Relaxed structures: RbPN2

In RbPN2, every Rb atom was replaced by Na, K or Cs. Each began in the structure of RbPN2, and the atoms and the lattice relaxed within its symmetry.

RbPN2 (Fd-3m), relaxed in SCAN (VASP):
{"group": "Fd-3m", "origin": 2, "cell": {"a": 7.462}, "sites": [["N", "16d", 0, 0, 0.5], ["P", "8b", 0.125, 0.125, 0.625], ["Rb", "8a", 0.125, 0.125, 0.125]]}

NaPN2 (Fd-3m), unstable to distortion according to a learned potential, relaxed in HSE06 (VASP):
{"group": "Fd-3m", "origin": 2, "cell": {"a": 7.335}, "sites": [["N", "16d", 0, 0, 0.5], ["Na", "8a", 0.125, 0.125, 0.125], ["P", "8b", 0.125, 0.125, 0.625]]}

NaPN2 (Fd-3m), unstable to distortion according to a learned potential, relaxed in SCAN (VASP):
{"group": "Fd-3m", "origin": 2, "cell": {"a": 7.329}, "sites": [["N", "16d", 0, 0, 0.5], ["Na", "8a", 0.125, 0.125, 0.125], ["P", "8b", 0.125, 0.125, 0.625]]}

KPN2 (Fd-3m), unstable to distortion according to a learned potential, relaxed in SCAN (VASP):
{"group": "Fd-3m", "origin": 2, "cell": {"a": 7.394}, "sites": [["K", "8a", 0.125, 0.125, 0.125], ["N", "16d", 0, 0, 0.5], ["P", "8b", 0.125, 0.125, 0.625]]}

CsPN2 (Fd-3m), relaxed in SCAN (VASP):
{"group": "Fd-3m", "origin": 2, "cell": {"a": 7.605}, "sites": [["Cs", "8a", 0.125, 0.125, 0.125], ["N", "16d", 0, 0, 0.5], ["P", "8b", 0.125, 0.125, 0.625]]}

KPN2 (Fd-3m), held on the lattice of RbPN2, relaxed in HSE06 (VASP):
{"group": "Fd-3m", "origin": 2, "cell": {"a": 7.461}, "sites": [["K", "8a", 0.125, 0.125, 0.125], ["N", "16d", 0, 0, 0.5], ["P", "8b", 0.125, 0.125, 0.625]]}

KPN2 (Fd-3m), held on the lattice of RbPN2, relaxed in SCAN (VASP):
{"group": "Fd-3m", "origin": 2, "cell": {"a": 7.462}, "sites": [["K", "8a", 0.125, 0.125, 0.125], ["N", "16d", 0, 0, 0.5], ["P", "8b", 0.125, 0.125, 0.625]]}
